Relaxed surfaces of AsS (C2/c)

Miller indices refer to the conventional cell with roughly a = 10.0 Å, b = 9.3 Å, c = 8.9 Å, beta = 102.6°. A slab's termination, or an adsorbate's site, needn't be the most stable one. Unless it was free, the lattice is the bulk crystal's, which may come from another functional.

A (110) slab (16 As and 16 S atoms), relaxed in RPBE with the first 16 atoms held:
32
Lattice="6.8075 0 0 -1.4321 8.7768 0 0 0 26.5845" pbc="T T F"
S 0.242 0.207 9.994
As 0.014 7.135 10.422
S 2.013 8.197 10.352
As 1.898 2.937 11.66
As 4.431 2.311 11.945
As 3.954 5.784 11.86
S 1.956 4.992 12.568
S 5.165 4.206 12.933
S 5.128 8.705 13.652
S 1.529 7.919 14.016
As 0.486 1.824 14.639
As -0.469 7.127 14.725
As 3.019 1.197 14.925
S 1.472 4.714 16.232
As 3.471 5.776 16.163
S 4.675 3.927 16.591
S -1.209 7.71 6.87
S 1.985 6.858 7.24
As 0.967 0.794 7.906
As -0.029 6.1 7.936
As 3.501 0.131 8.176
As 3.939 4.75 9.443
S 1.939 3.699 9.516
S 5.148 2.905 9.87
S 6.577 1.23 16.715
S 2.978 0.436 17.069
As -0.454 8.161 17.141
As 1.416 4.003 18.408
As 3.514 6.812 18.649
As 3.95 3.341 18.678
S 1.5 6.054 19.344
S 4.694 5.201 19.714

A (110) slab with H added as an adsorbate (16 As, 1 H and 16 S atoms), relaxed in RPBE with the first 23 atoms held:
33
Lattice="6.8075 0 0 -1.4321 8.7768 0 0 0 26.5845" pbc="T T F"
S -1.209 7.71 5.62
S 1.985 6.858 5.99
As 0.967 0.794 6.656
As -0.029 6.1 6.686
As 3.501 0.131 6.926
As 3.939 4.75 8.193
S 1.939 3.699 8.266
S 5.148 2.905 8.62
S 0.242 0.207 8.744
S 2.013 8.197 9.102
As 0.014 7.135 9.172
As 1.898 2.937 10.41
As 3.954 5.784 10.61
As 4.431 2.311 10.695
S 1.956 4.992 11.318
S 5.165 4.206 11.683
S 5.128 8.705 12.402
S 1.529 7.919 12.766
As 0.486 1.824 13.389
As -0.469 7.127 13.475
As 3.019 1.197 13.675
As 3.471 5.776 14.913
S 1.472 4.714 14.982
S 4.924 4.126 15.417
S 6.554 1.234 15.454
S 2.959 0.481 15.829
As -0.457 8.175 15.894
As 1.259 4.027 17.171
As 3.382 6.928 17.32
H 2.961 3.653 17.461
As 4.791 3.591 17.622
S 1.416 6.095 18.091
S 4.823 5.65 18.526

A (110) slab with H added as an adsorbate (16 As, 1 H and 16 S atoms, net moment 1 μB), relaxed in RPBE with the first 23 atoms held:
33
Lattice="6.8075 0 0 -1.4321 8.7768 0 0 0 26.5845" pbc="T T F"
S -1.209 7.71 5.62
S 1.985 6.858 5.99
As 0.967 0.794 6.656
As -0.029 6.1 6.686
As 3.501 0.131 6.926
As 3.939 4.75 8.193
S 1.939 3.699 8.266
S 5.148 2.905 8.62
S 0.242 0.207 8.744
S 2.013 8.197 9.102
As 0.014 7.135 9.172
As 1.898 2.937 10.41
As 3.954 5.784 10.61
As 4.431 2.311 10.695
S 1.956 4.992 11.318
S 5.165 4.206 11.683
S 5.128 8.705 12.402
S 1.529 7.919 12.766
As 0.486 1.824 13.389
As -0.469 7.127 13.475
As 3.019 1.197 13.675
As 3.471 5.776 14.913
S 1.472 4.714 14.982
S 6.55 1.247 15.458
S 2.96 0.443 15.821
S 4.712 4.202 15.933
As -0.478 8.179 15.896
As 1.217 4.128 17.226
As 3.643 3.396 17.794
S 1.09 6.005 18.479
As 3.256 6.75 18.616
S 4.13 4.834 19.477
H 3.03 7.39 20.013

A (110) slab with H added as an adsorbate (16 As, 1 H and 16 S atoms, net moment 1 μB), relaxed in RPBE with the first 23 atoms held:
33
Lattice="6.8075 0 0 -1.4321 8.7768 0 0 0 26.5845" pbc="T T F"
S -1.209 7.71 5.62
S 1.985 6.858 5.99
As 0.967 0.794 6.656
As -0.029 6.1 6.686
As 3.501 0.131 6.926
As 3.939 4.75 8.193
S 1.939 3.699 8.266
S 5.148 2.905 8.62
S 0.242 0.207 8.744
S 2.013 8.197 9.102
As 0.014 7.135 9.172
As 1.898 2.937 10.41
As 3.954 5.784 10.61
As 4.431 2.311 10.695
S 1.956 4.992 11.318
S 5.165 4.206 11.683
S 5.128 8.705 12.402
S 1.529 7.919 12.766
As 0.486 1.824 13.389
As -0.469 7.127 13.475
As 3.019 1.197 13.675
As 3.471 5.776 14.913
S 1.472 4.714 14.982
S 6.529 1.193 15.436
S 4.707 4.064 15.747
S 2.953 0.533 15.827
As -0.481 8.147 15.906
As 3.552 7.229 17.007
As 1.325 3.743 17.122
As 3.816 3.675 17.775
S 0.652 5.294 18.628
S 4.096 5.766 18.638
H 1.915 5.698 18.989

A (110) slab with H added as an adsorbate (16 As, 1 H and 16 S atoms, net moment 1 μB), relaxed in RPBE with the first 23 atoms held:
33
Lattice="6.8075 0 0 -1.4321 8.7768 0 0 0 26.5845" pbc="T T F"
S -1.209 7.71 5.62
S 1.985 6.858 5.99
As 0.967 0.794 6.656
As -0.029 6.1 6.686
As 3.501 0.131 6.926
As 3.939 4.75 8.193
S 1.939 3.699 8.266
S 5.148 2.905 8.62
S 0.242 0.207 8.744
S 2.013 8.197 9.102
As 0.014 7.135 9.172
As 1.898 2.937 10.41
As 3.954 5.784 10.61
As 4.431 2.311 10.695
S 1.956 4.992 11.318
S 5.165 4.206 11.683
S 5.128 8.705 12.402
S 1.529 7.919 12.766
As 0.486 1.824 13.389
As -0.469 7.127 13.475
As 3.019 1.197 13.675
As 3.471 5.776 14.913
S 1.472 4.714 14.982
S 6.569 1.244 15.458
S 4.816 4.047 15.514
S 2.973 0.474 15.824
As -0.454 8.177 15.898
As 1.093 4.233 17.161
As 3.44 6.924 17.345
As 4.142 3.515 17.643
H 5.518 2.848 17.986
S 1.36 6.29 18.023
S 4.718 5.51 18.576

A (110) slab with H added as an adsorbate (16 As, 1 H and 16 S atoms, net moment 1 μB), relaxed in RPBE with the first 23 atoms held:
33
Lattice="6.8075 0 0 -1.4321 8.7768 0 0 0 26.5845" pbc="T T F"
S -1.209 7.71 5.62
S 1.985 6.858 5.99
As 0.967 0.794 6.656
As -0.029 6.1 6.686
As 3.501 0.131 6.926
As 3.939 4.75 8.193
S 1.939 3.699 8.266
S 5.148 2.905 8.62
S 0.242 0.207 8.744
S 2.013 8.197 9.102
As 0.014 7.135 9.172
As 1.898 2.937 10.41
As 3.954 5.784 10.61
As 4.431 2.311 10.695
S 1.956 4.992 11.318
S 5.165 4.206 11.683
S 5.128 8.705 12.402
S 1.529 7.919 12.766
As 0.486 1.824 13.389
As -0.469 7.127 13.475
As 3.019 1.197 13.675
As 3.471 5.776 14.913
S 1.472 4.714 14.982
S 6.577 1.231 15.47
S 2.979 0.453 15.811
S 4.738 4.139 15.878
As -0.446 8.158 15.893
As 3.377 7.078 17.115
As 1.295 4.124 17.197
As 3.65 3.187 17.657
S 1.567 6.194 18.088
S 4.08 4.429 19.545
H 4.924 3.462 19.99

A (110) slab (16 As and 16 S atoms), relaxed in RPBE with the first 23 atoms held:
32
Lattice="6.8075 0 0 -1.4321 8.7768 0 0 0 26.5845" pbc="T T F"
S -1.209 7.71 5.62
S 1.985 6.858 5.99
As 0.967 0.794 6.656
As -0.029 6.1 6.686
As 3.501 0.131 6.926
As 3.939 4.75 8.193
S 1.939 3.699 8.266
S 5.148 2.905 8.62
S 0.242 0.207 8.744
S 2.013 8.197 9.102
As 0.014 7.135 9.172
As 1.898 2.937 10.41
As 3.954 5.784 10.61
As 4.431 2.311 10.695
S 1.956 4.992 11.318
S 5.165 4.206 11.683
S 5.128 8.705 12.402
S 1.529 7.919 12.766
As 0.486 1.824 13.389
As -0.469 7.127 13.475
As 3.019 1.197 13.675
As 3.471 5.776 14.913
S 1.472 4.714 14.982
S 6.561 1.242 15.458
S 4.656 3.955 15.517
S 2.959 0.46 15.824
As -0.47 8.174 15.892
As 1.342 4.077 17.177
As 3.436 6.897 17.378
As 3.858 3.432 17.578
S 1.405 6.156 18.047
S 4.57 5.335 18.563
